Relaxed structures from a DFT study of these cases:
- the reaction CoCl2* + TMEDA(g) → CoCl2(TMEDA)* (TMEDA = tetramethylethylenediamine) at the added Co atom (originally bonded to 3 Co) on Co(0001) with an adatom
- the reaction CoCl2(TMEDA)* → CoCl2(TMEDA)(g) (TMEDA = tetramethylethylenediamine) at the added Co atom (originally bonded to 3 Co) on Co(0001) with an adatom
- the reaction Co* + 2 HCl(g) + TMEDA(g) → CoCl2(TMEDA)(g) + H2(g) (TMEDA = tetramethylethylenediamine) at the added Co atom (originally bonded to 3 Co) on Co(0001) with an adatom
- the etch reaction Co(s) + 2 HCl(g) + TMEDA(g) → CoCl2(TMEDA)(g) + H2(g) (TMEDA = tetramethylethylenediamine) of bulk Co (P63/mmc)
- the added Co atom (originally bonded to 3 Co) carrying 2 Cl on Co(0001) with an adatom
- the added Co atom (originally bonded to 3 Co) carrying 2 Cl and 1 TMEDA (TMEDA = tetramethylethylenediamine) on Co(0001) with an adatom

They can include metastable forms and reference structures, such as a clean host or a free molecule. Learned potentials proposed many of the starting structures, and made any amorphous part.

A slab (C6Cl2Co76H16N2, net moment 133.4 μB), relaxed in r2SCAN+rVV10 with the first 25 atoms held:
102
Lattice="12.3167 0 0 6.1583 10.6666 0 0 0 25" pbc="T T F"
Co 0 0 6
Co 2.463 0 6
Co 4.927 0 6
Co 7.39 0 6
Co 9.853 0 6
Co 1.232 2.133 6
Co 3.695 2.133 6
Co 6.158 2.133 6
Co 8.622 2.133 6
Co 11.085 2.133 6
Co 2.463 4.267 6
Co 4.927 4.267 6
Co 7.39 4.267 6
Co 9.853 4.267 6
Co 12.317 4.267 6
Co 3.695 6.4 6
Co 6.158 6.4 6
Co 8.622 6.4 6
Co 11.085 6.4 6
Co 13.548 6.4 6
Co 4.927 8.533 6
Co 7.39 8.533 6
Co 9.853 8.533 6
Co 12.317 8.533 6
Co 14.78 8.533 6
Co 2.445 1.44 7.931
Co 4.912 1.411 7.938
Co 9.838 1.42 7.927
Co 12.308 1.411 7.948
Co 11.05 3.557 7.925
Co 13.552 3.568 7.944
Co 4.913 5.695 7.927
Co 7.369 5.69 7.949
Co 12.299 5.695 7.927
Co 6.143 7.831 7.928
Co 16.023 7.817 7.941
Co 9.857 9.938 7.931
Co 12.299 9.929 7.933
Co 14.784 9.956 7.948
Co 7.376 1.405 7.97
Co 3.67 3.564 7.956
Co 6.142 3.555 7.956
Co 8.597 3.551 7.982
Co 9.825 5.676 7.996
Co 14.765 5.668 7.961
Co 8.601 7.819 7.961
Co 11.08 7.819 7.994
Co 13.538 7.809 7.952
Co 7.375 9.966 7.954
Co 17.263 9.975 7.963
Co 2.467 0.014 9.883
Co 4.939 0.011 9.878
Co 3.694 2.145 9.895
Co 11.102 2.116 9.898
Co 13.54 2.144 9.934
Co 4.898 4.292 9.886
Co 12.34 4.261 9.89
Co 3.703 6.392 9.907
Co 6.186 6.392 9.934
Co 13.575 6.381 9.917
Co 4.945 8.537 9.916
Co 14.81 8.517 9.914
Co 7.353 8.555 9.893
Co 12.378 8.561 9.916
Co 13.562 10.636 9.885
Co 16.048 10.657 9.915
Co 0.009 0.011 9.994
Co 6.138 2.144 9.963
Co 8.667 2.12 10.003
Co 9.922 4.246 9.981
Co 2.466 4.265 9.991
Co 7.418 4.284 10.031
Co 8.621 6.4 10.045
Co 11.126 6.396 10.006
Co 9.848 8.565 9.963
Cl 7.3 2.624 11.915
Cl 10.041 7.319 11.923
Co 8.583 5.008 11.973
H 11.779 4.019 12.558
H 5.502 5.845 12.635
H 10.183 2.295 12.88
H 7.061 7.631 12.907
H 11.515 5.649 13.196
H 5.825 4.245 13.317
C 11.382 4.59 13.399
C 5.927 5.314 13.489
N 9.951 4.269 13.563
N 7.35 5.677 13.628
C 9.878 2.812 13.79
C 7.403 7.14 13.82
H 8.867 2.502 14.035
H 8.418 7.469 14.025
H 11.935 4.316 14.308
H 5.375 5.595 14.396
H 10.552 2.531 14.611
C 9.439 4.991 14.749
H 9.809 6.018 14.69
H 6.751 7.43 14.654
H 7.555 3.954 14.781
C 7.926 4.981 14.797
H 9.849 4.548 15.668
H 7.574 5.443 15.73

A slab (C6Cl2Co76H16N2, net moment 133 μB), relaxed in r2SCAN+rVV10 with the first 25 atoms held:
102
Lattice="12.3167 0 0 6.1583 10.6666 0 0 0 25" pbc="T T F"
Co 0 0 6
Co 2.463 0 6
Co 4.927 0 6
Co 7.39 0 6
Co 9.853 0 6
Co 1.232 2.133 6
Co 3.695 2.133 6
Co 6.158 2.133 6
Co 8.622 2.133 6
Co 11.085 2.133 6
Co 2.463 4.267 6
Co 4.927 4.267 6
Co 7.39 4.267 6
Co 9.853 4.267 6
Co 12.317 4.267 6
Co 3.695 6.4 6
Co 6.158 6.4 6
Co 8.622 6.4 6
Co 11.085 6.4 6
Co 13.548 6.4 6
Co 4.927 8.533 6
Co 7.39 8.533 6
Co 9.853 8.533 6
Co 12.317 8.533 6
Co 14.78 8.533 6
Co 2.468 1.421 7.939
Co 7.377 1.42 7.938
Co 9.855 1.433 7.924
Co 12.312 1.413 7.945
Co 8.626 3.576 7.933
Co 11.073 3.576 7.94
Co 4.939 5.682 7.938
Co 14.757 5.686 7.939
Co 6.17 7.81 7.941
Co 13.521 7.813 7.947
Co 16.002 7.836 7.933
Co 14.775 9.988 7.946
Co 17.242 9.986 7.947
Co 4.909 1.414 7.952
Co 3.685 3.565 7.953
Co 6.157 3.565 7.958
Co 13.544 3.566 7.961
Co 7.39 5.689 7.968
Co 9.849 5.68 8.001
Co 12.311 5.69 7.968
Co 8.612 7.812 7.955
Co 11.077 7.824 7.954
Co 7.384 9.969 7.96
Co 9.858 9.973 7.951
Co 12.297 9.977 7.963
Co 1.239 2.109 9.894
Co 3.707 2.104 9.947
Co 6.153 2.114 9.897
Co 8.637 2.111 9.875
Co 11.084 2.113 9.895
Co 2.492 4.24 9.9
Co 4.898 4.239 9.894
Co 3.697 6.391 9.86
Co 9.855 8.541 9.937
Co 7.396 8.577 9.901
Co 12.319 8.579 9.904
Co 14.774 8.557 9.886
Co 17.252 8.551 9.881
Co 8.645 10.655 9.934
Co 16.018 10.665 9.92
Co 7.386 4.215 9.977
Co 9.856 4.22 9.982
Co 12.322 4.209 9.986
Co 6.12 6.428 9.959
Co 8.645 6.429 10.018
Co 11.071 6.428 10.014
Co 13.596 6.429 9.961
Co 6.158 10.662 9.957
Co 11.08 10.662 9.98
Co 13.545 10.66 9.952
Cl 7.175 5.64 11.895
Cl 12.533 5.659 11.893
Co 9.858 5.742 11.967
H 9.133 2.422 12.481
H 10.683 8.815 12.733
H 11.412 2.957 12.809
H 8.352 8.361 12.982
H 7.839 3.46 13.096
C 8.821 3.049 13.317
H 11.899 7.703 13.377
N 9.81 4.13 13.504
C 10.925 8.15 13.563
C 11.11 3.465 13.726
N 9.89 7.102 13.662
C 8.602 7.788 13.876
H 11.881 4.185 13.983
H 7.804 7.073 14.057
H 8.767 2.43 14.223
H 11.016 2.729 14.535
H 10.96 8.735 14.492
H 8.356 5.108 14.633
C 9.427 4.909 14.703
H 8.68 8.469 14.733
H 11.271 6.017 14.786
C 10.196 6.21 14.8
H 9.591 4.309 15.61
H 9.967 6.712 15.751

A slab (C6Cl2Co76H16N2, net moment 133 μB), relaxed in r2SCAN+rVV10 with the first 25 atoms held:
102
Lattice="12.3167 0 0 6.1583 10.6666 0 0 0 25" pbc="T T F"
Co 0 0 6
Co 2.463 0 6
Co 4.927 0 6
Co 7.39 0 6
Co 9.853 0 6
Co 1.232 2.133 6
Co 3.695 2.133 6
Co 6.158 2.133 6
Co 8.622 2.133 6
Co 11.085 2.133 6
Co 2.463 4.267 6
Co 4.927 4.267 6
Co 7.39 4.267 6
Co 9.853 4.267 6
Co 12.317 4.267 6
Co 3.695 6.4 6
Co 6.158 6.4 6
Co 8.622 6.4 6
Co 11.085 6.4 6
Co 13.548 6.4 6
Co 4.927 8.533 6
Co 7.39 8.533 6
Co 9.853 8.533 6
Co 12.317 8.533 6
Co 14.78 8.533 6
Co 2.467 1.424 7.942
Co 4.925 1.412 7.947
Co 7.389 1.444 7.924
Co 11.107 3.533 7.947
Co 13.551 3.529 7.93
Co 8.602 3.561 7.947
Co 9.861 5.694 7.921
Co 6.13 7.811 7.948
Co 13.533 7.817 7.947
Co 16.012 7.809 7.939
Co 7.376 9.927 7.948
Co 12.292 9.94 7.946
Co 14.775 9.975 7.938
Co 17.235 9.962 7.947
Co 9.852 1.409 7.962
Co 12.307 1.42 7.962
Co 3.686 3.545 7.962
Co 6.167 3.579 7.972
Co 4.911 5.683 7.951
Co 7.379 5.686 7.96
Co 12.312 5.685 7.95
Co 14.78 5.676 7.954
Co 8.626 7.825 7.957
Co 11.06 7.821 8.022
Co 9.843 9.917 7.962
Co 0.008 0.012 9.914
Co 2.465 0.003 9.891
Co 4.909 0.041 9.893
Co 7.399 0.029 9.877
Co 9.867 0.014 9.945
Co 1.222 2.113 9.931
Co 3.688 2.136 9.92
Co 8.627 2.142 9.924
Co 11.069 2.122 9.948
Co 6.178 2.157 9.901
Co 14.737 4.232 9.894
Co 9.874 4.253 9.889
Co 12.328 4.256 9.89
Co 8.666 6.36 9.923
Co 13.588 6.38 9.879
Co 4.95 8.572 9.894
Co 14.803 8.553 9.874
Co 4.923 4.206 10.007
Co 7.441 4.276 9.989
Co 6.16 6.405 9.972
Co 11.119 6.368 9.99
Co 15.984 6.428 9.977
Co 7.41 8.515 9.975
Co 12.383 8.576 9.969
Co 9.822 8.548 10.057
Co 7.475 6.78 11.846
Cl 4.808 5.669 11.896
Cl 11.23 7.854 11.86
H 9.491 4.18 12.44
H 5.699 9.456 12.475
H 7.989 9.837 12.634
H 7.181 3.777 12.795
H 10.257 5.676 13.001
C 9.538 4.902 13.258
H 4.936 8.062 13.256
N 7.037 8.152 13.445
C 5.721 8.811 13.355
N 8.202 5.492 13.461
H 9.069 8.768 13.517
C 8.071 9.202 13.517
C 7.267 4.377 13.703
H 6.277 4.746 13.96
H 9.862 4.38 14.169
H 5.539 9.421 14.25
H 7.931 9.812 14.42
H 7.644 3.744 14.518
C 8.253 6.38 14.641
H 9.183 6.949 14.585
H 6.134 6.743 14.685
C 7.066 7.313 14.66
H 8.288 5.787 15.565
H 7.09 7.945 15.559
